Relaxed structures from a DFT study of these cases:
- MoCl5 adsorbed on a full inhibitor layer of benzenethiol (bound by PhSH + OH* → C6H5S* + H2O; 2.7 per nm²) on amorphous Al2O3 with 7.2 OH per nm²
- the reaction [C6H5S]* + MoCl5 → Cl* + [C6H5S]MoCl4 at a full inhibitor layer of benzenethiol (bound by PhSH + OH* → C6H5S* + H2O; 2.7 per nm²) on amorphous Al2O3 with 7.2 OH per nm²
- the reaction O-H* + MoCl5 → O-MoCl4* + HCl at a full inhibitor layer of benzenethiol (bound by PhSH + OH* → C6H5S* + H2O; 2.7 per nm²) on amorphous Al2O3 with 7.2 OH per nm²
- MoCl5 adsorbed on a full inhibitor layer of benzenethiol (bound by PhSH + OH* → C6H5S* + H2O; 2.7 per nm²), less one molecule per cell, on amorphous Al2O3 with 7.2 OH per nm²
- the reaction [C6H5S]* + MoCl5 → Cl* + [C6H5S]MoCl4 at a full inhibitor layer of benzenethiol (bound by PhSH + OH* → C6H5S* + H2O; 2.7 per nm²), less one molecule per cell, on amorphous Al2O3 with 7.2 OH per nm²
- the reaction MoCl5 → MoCl4* + Cl* at a full inhibitor layer of benzenethiol (bound by PhSH + OH* → C6H5S* + H2O; 2.7 per nm²), less one molecule per cell, on amorphous Al2O3 with 7.2 OH per nm²
- the reaction O-H* + MoCl5 → O-MoCl4* + HCl at a full inhibitor layer of benzenethiol (bound by PhSH + OH* → C6H5S* + H2O; 2.7 per nm²), less one molecule per cell, on amorphous Al2O3 with 7.2 OH per nm²

They can include metastable forms and reference structures, such as a clean host or a free molecule. Learned potentials proposed many of the starting structures, and made any amorphous part.

A slab (Al36C12Cl5H22MoO59S2, net moment 1 μB), relaxed in r2SCAN+rVV10 with the first 52 atoms held:
137
Lattice="10.3634 0 0 -0.0736 10.699 0 0 0 30" pbc="T T F"
H 0.559 4.656 6
H 9.607 0.713 6.199
H 5.632 10.403 6.731
O 0.467 5.129 6.829
O 9.748 10.666 6.761
H 9.216 6.821 7.071
O 5.081 10.394 7.52
H 5.85 3.325 7.611
H 1.074 0.032 7.696
O 8.667 6.339 7.703
O 9.895 2.857 7.856
O 7.309 9.059 7.923
O 7.394 1.112 8.008
O 5.21 2.731 8.013
O 2.407 3.369 8.13
Al 9.449 4.684 8.081
Al 1.776 5.05 8.104
O 2.843 6.349 8.106
Al 8.641 10.293 8.097
O 1.708 0.529 8.281
Al 1.059 2.227 8.485
Al 5.694 1.061 8.626
O 7.882 4.029 8.639
O 9.609 8.793 8.656
Al 8.473 2.212 8.85
Al 5.698 9.097 8.78
Al 8.071 7.672 8.858
O 3.776 9.044 9.201
Al 3.864 3.176 9.336
O 0.419 4.942 9.326
O 9.387 0.712 9.424
Al 3.141 7.388 9.432
O 4.031 1.361 9.509
O 6.329 7.542 9.528
Al 2.936 10.63 9.5
O 5.972 10.427 9.972
Al 6.879 4.149 10.114
O 0.801 2.328 10.245
O 5.134 4.168 10.174
Al 10.305 8.272 10.16
O 1.593 7.613 10.329
O 9.011 7.104 10.36
O 7.605 2.534 10.503
O 2.728 4.054 10.619
Al 0.226 0.58 10.739
O 4.096 6.629 10.674
Al 0.954 4.024 10.781
O 1.936 10.629 10.955
O 7.274 5.504 11.122
Al 5.875 6.843 11.183
O 9.971 9.604 11.252
Al 4.009 4.947 11.604
Al 5.871 10.114 11.641
Al 8.897 5.936 11.709
O 10.068 4.555 11.954
Al 8 1.808 12.092
Al 1.989 7.272 12.079
O 9.724 1.316 12.187
O 6.361 8.452 12.2
O 4.381 10.542 12.517
O 6.863 0.544 12.591
O 2.487 5.652 12.579
O 5.232 5.977 12.625
O 0.268 7.409 12.639
Al 2.548 10.402 12.677
O 4.488 3.598 12.812
Al 10.112 9.12 12.899
O 2.736 8.539 13.063
O 7.596 3.094 13.194
O 2.302 1.443 13.31
O 8.616 5.915 13.517
O 0.893 10.243 13.509
Al 0.379 1.226 13.691
Al 3.51 2.547 13.808
Al 6.005 3.347 13.815
Al 9.707 4.36 13.826
Al 7.077 8.512 13.879
O 8.822 8.597 13.936
Al 5.4 0.232 14.04
O 0.192 2.884 14.337
Al 2.261 5.416 14.315
Al 5.134 6.171 14.331
O 5.06 1.903 14.505
O 0.56 5.526 14.548
Al 9.932 7.035 14.451
O 2.608 3.732 14.823
O 6.49 7.161 14.816
O 6.655 9.991 14.814
O 9.415 0.824 14.893
H 1.674 3.361 14.925
O 6.024 4.732 14.931
O 3.487 6.602 14.887
Al 2.816 8.377 14.937
O 3.935 9.935 14.941
Al 7.64 5.628 15.129
O 0.947 8.069 15.122
O 8.64 4.146 15.356
Al 9.209 2.493 15.678
Al 8.078 10.628 15.716
O 8.853 6.744 15.93
H 0.707 8.545 15.936
H 3.944 10.167 15.887
O 7.717 1.57 16.373
H 8.61 7.574 16.391
O 8.591 9.371 16.795
H 7.245 1.838 17.176
Cl 0.303 2.519 17.349
S 2.577 8.614 17.261
H 5.51 8.698 17.292
H 9.13 9.593 17.559
H 5.074 3.691 17.817
C 5.129 9.491 17.928
C 3.747 9.708 18.022
H 3.342 5.433 18.162
C 5.285 4.566 18.421
C 4.319 5.536 18.619
H 7.067 10.027 18.658
C 6.006 10.239 18.706
Cl 10.084 5.401 18.792
C 3.347 0.024 18.864
H 2.281 0.211 18.932
S 7.569 3.289 18.952
C 6.537 4.685 19.058
C 4.591 6.63 19.436
C 5.598 0.509 19.579
C 4.232 0.76 19.64
H 3.824 7.375 19.599
Mo 9.75 3.361 19.788
Cl 9.503 1.046 19.929
C 6.819 5.805 19.854
C 5.84 6.767 20.036
H 6.286 1.051 20.216
H 3.842 1.522 20.304
Cl 1.676 3.232 20.274
H 7.779 5.897 20.34
H 6.046 7.628 20.66
Cl 9.183 3.953 21.87

A slab (Al36C6ClH17O59S), relaxed in r2SCAN+rVV10 with the first 52 atoms held:
120
Lattice="10.3634 0 0 -0.0736 10.699 0 0 0 30" pbc="T T F"
H 0.559 4.656 6
H 9.607 0.713 6.199
H 5.632 10.403 6.731
O 0.467 5.129 6.829
O 9.748 10.666 6.761
H 9.216 6.821 7.071
O 5.081 10.394 7.52
H 5.85 3.325 7.611
H 1.074 0.032 7.696
O 8.667 6.339 7.703
O 9.895 2.857 7.856
O 7.309 9.059 7.923
O 7.394 1.112 8.008
O 5.21 2.731 8.013
O 2.407 3.369 8.13
Al 9.449 4.684 8.081
Al 1.776 5.05 8.104
O 2.843 6.349 8.106
Al 8.641 10.293 8.097
O 1.708 0.529 8.281
Al 1.059 2.227 8.485
Al 5.694 1.061 8.626
O 7.882 4.029 8.639
O 9.609 8.793 8.656
Al 8.473 2.212 8.85
Al 5.698 9.097 8.78
Al 8.071 7.672 8.858
O 3.776 9.044 9.201
Al 3.864 3.176 9.336
O 0.419 4.942 9.326
O 9.387 0.712 9.424
Al 3.141 7.388 9.432
O 4.031 1.361 9.509
O 6.329 7.542 9.528
Al 2.936 10.63 9.5
O 5.972 10.427 9.972
Al 6.879 4.149 10.114
O 0.801 2.328 10.245
O 5.134 4.168 10.174
Al 10.305 8.272 10.16
O 1.593 7.613 10.329
O 9.011 7.104 10.36
O 7.605 2.534 10.503
O 2.728 4.054 10.619
Al 0.226 0.58 10.739
O 4.096 6.629 10.674
Al 0.954 4.024 10.781
O 1.936 10.629 10.955
O 7.274 5.504 11.122
Al 5.875 6.843 11.183
O 9.971 9.604 11.252
Al 4.009 4.947 11.604
Al 5.887 10.111 11.632
Al 8.889 5.926 11.706
O 10.071 4.558 11.962
Al 8 1.817 12.093
Al 1.996 7.28 12.079
O 9.721 1.312 12.199
O 6.374 8.447 12.188
O 4.385 10.55 12.463
O 6.868 0.548 12.586
O 2.471 5.649 12.564
O 5.236 5.975 12.621
O 0.298 7.456 12.696
Al 2.555 10.408 12.703
O 4.48 3.611 12.816
Al 10.095 9.154 12.903
O 2.763 8.532 13.055
O 7.587 3.109 13.182
O 2.279 1.464 13.287
O 8.634 5.941 13.514
O 0.892 10.243 13.536
Al 0.361 1.227 13.715
Al 3.489 2.56 13.798
Al 6.001 3.349 13.816
Al 9.715 4.369 13.841
Al 7.072 8.512 13.868
Al 5.358 0.251 13.995
O 8.82 8.63 13.962
Al 2.259 5.409 14.299
Al 5.146 6.156 14.327
O 0.186 2.883 14.378
O 5.04 1.912 14.489
Al 9.972 7.07 14.471
O 0.563 5.535 14.561
O 2.583 3.728 14.82
O 6.505 7.151 14.799
O 6.567 9.974 14.781
O 3.749 10.079 14.821
O 9.378 0.828 14.915
H 1.642 3.356 14.906
O 6.037 4.73 14.937
O 3.499 6.569 14.857
Al 2.876 8.368 14.913
Al 7.655 5.648 15.106
O 1.042 8.051 15.225
O 8.642 4.171 15.352
Al 9.18 2.506 15.718
H 3.647 10.459 15.715
Al 7.977 10.664 15.675
O 8.867 6.78 15.941
O 7.559 1.629 16.226
H 0.958 8.164 16.185
H 8.566 7.618 16.351
O 8.357 9.436 16.839
H 6.883 1.872 16.866
S 3.262 8.342 17.24
H 2.032 0.288 17.29
C 3.06 0.392 17.626
Cl 10.318 2.431 17.554
H 8.925 9.659 17.579
C 3.81 9.956 17.723
H 2.878 2.506 17.895
C 3.538 1.65 17.98
C 5.112 10.116 18.213
H 5.759 9.251 18.284
C 4.831 1.795 18.472
C 5.644 0.671 18.601
H 5.189 2.771 18.781
H 6.645 0.766 19.008
